Relaxed crystal structures

NaZnZr2F11 (C2/m), relaxed in r2SCAN:
{"group": "C2/m", "cell": {"a": 9.113, "b": 6.712, "c": 7.77, "beta": 116.39}, "sites": [["Na", "2a", 0, 0, 0], ["Zn", "2c", 0, 0, 0.5], ["Zr", "4i", 0.4935, 0, 0.764], ["F", "2d", 0, 0.5, 0.5], ["F", "4g", 0, 0.3276, 0], ["F", "4i", 0.2456, 0, 0.6508], ["F", "4i", 0.2673, 0, 0.1067], ["F", "8j", 0.0172, 0.2044, 0.3134]]}

Pb4ZnF10 (I4/mmm), relaxed in r2SCAN:
{"group": "I4/mmm", "cell": {"a": 4.056, "c": 27.557}, "sites": [["Zn", "2a", 0, 0, 0], ["Pb", "4e", 0, 0, 0.4143], ["Pb", "4e", 0, 0, 0.1944], ["F", "4c", 0, 0.5, 0], ["F", "4e", 0, 0, 0.0712], ["F", "8g", 0, 0.5, 0.1397], ["F", "4d", 0, 0.5, 0.25]]}

Ba2Pb2ZnF10 (I4/mmm), relaxed in r2SCAN:
{"group": "I4/mmm", "cell": {"a": 4.149, "c": 27.822}, "sites": [["Zn", "2a", 0, 0, 0], ["Ba", "4e", 0, 0, 0.4143], ["Pb", "4e", 0, 0, 0.1962], ["F", "4c", 0, 0.5, 0], ["F", "4e", 0, 0, 0.0692], ["F", "8g", 0, 0.5, 0.1429], ["F", "4d", 0, 0.5, 0.25]]}

BaPb3ZnF10 (I4mm), relaxed in r2SCAN:
{"group": "I4mm", "cell": {"a": 4.089, "c": 28.117}, "sites": [["Zn", "2a", 0, 0, 0], ["Ba", "2a", 0, 0, 0.5806], ["Pb", "2a", 0, 0, 0.1913], ["Pb", "2a", 0, 0, 0.8004], ["Pb", "2a", 0, 0, 0.4078], ["F", "4b", 0, 0.5, 0.0062], ["F", "2a", 0, 0, 0.071], ["F", "2a", 0, 0, 0.9315], ["F", "4b", 0, 0.5, 0.1435], ["F", "4b", 0, 0.5, 0.252], ["F", "4b", 0, 0.5, 0.3603]]}

BaSr3ZnF10 (I4mm), relaxed in r2SCAN:
{"group": "I4mm", "cell": {"a": 4.073, "c": 27.233}, "sites": [["Zn", "2a", 0, 0, 0], ["Ba", "2a", 0, 0, 0.5887], ["Sr", "2a", 0, 0, 0.201], ["Sr", "2a", 0, 0, 0.8079], ["Sr", "2a", 0, 0, 0.4123], ["F", "4b", 0, 0.5, -0.0003], ["F", "2a", 0, 0, 0.0717], ["F", "2a", 0, 0, 0.9294], ["F", "4b", 0, 0.5, 0.1486], ["F", "4b", 0, 0.5, 0.2549], ["F", "4b", 0, 0.5, 0.3607]]}

BaPb3ZnF10 (Cm), relaxed in r2SCAN:
{"group": "Cm", "cell": {"a": 5.829, "b": 5.808, "c": 14.298, "beta": 100.71}, "sites": [["Zn", "2a", 0, 0, 0], ["Ba", "2a", 0.5757, 0, 0.1598], ["Pb", "2a", 0.1763, 0, 0.3798], ["Pb", "2a", 0.7745, 0, 0.5963], ["Pb", "2a", 0.3353, 0, 0.8125], ["F", "4b", 0.2612, 0.2474, 0.0104], ["F", "2a", 0.0668, 0, 0.1406], ["F", "2a", 0.9571, 0, 0.8622], ["F", "4b", 0.3824, 0.2498, 0.2839], ["F", "4b", 0.4812, 0.249, 0.4993], ["F", "4b", 0.59, 0.2529, 0.7144]]}

Pb4ZnF10 (Fmm2), relaxed in r2SCAN:
{"group": "Fmm2", "cell": {"a": 5.779, "b": 27.559, "c": 5.854}, "sites": [["Pb", "8c", 0, 0.086, 0], ["Pb", "8c", 0, 0.1952, 0.4475], ["Zn", "4a", 0, 0, 0.4313], ["F", "8b", 0.25, 0.25, 0.1959], ["F", "8c", 0, 0.0708, 0.4028], ["F", "8d", 0.2376, 0, 0.157], ["F", "16e", 0.2456, 0.1413, 0.1856]]}
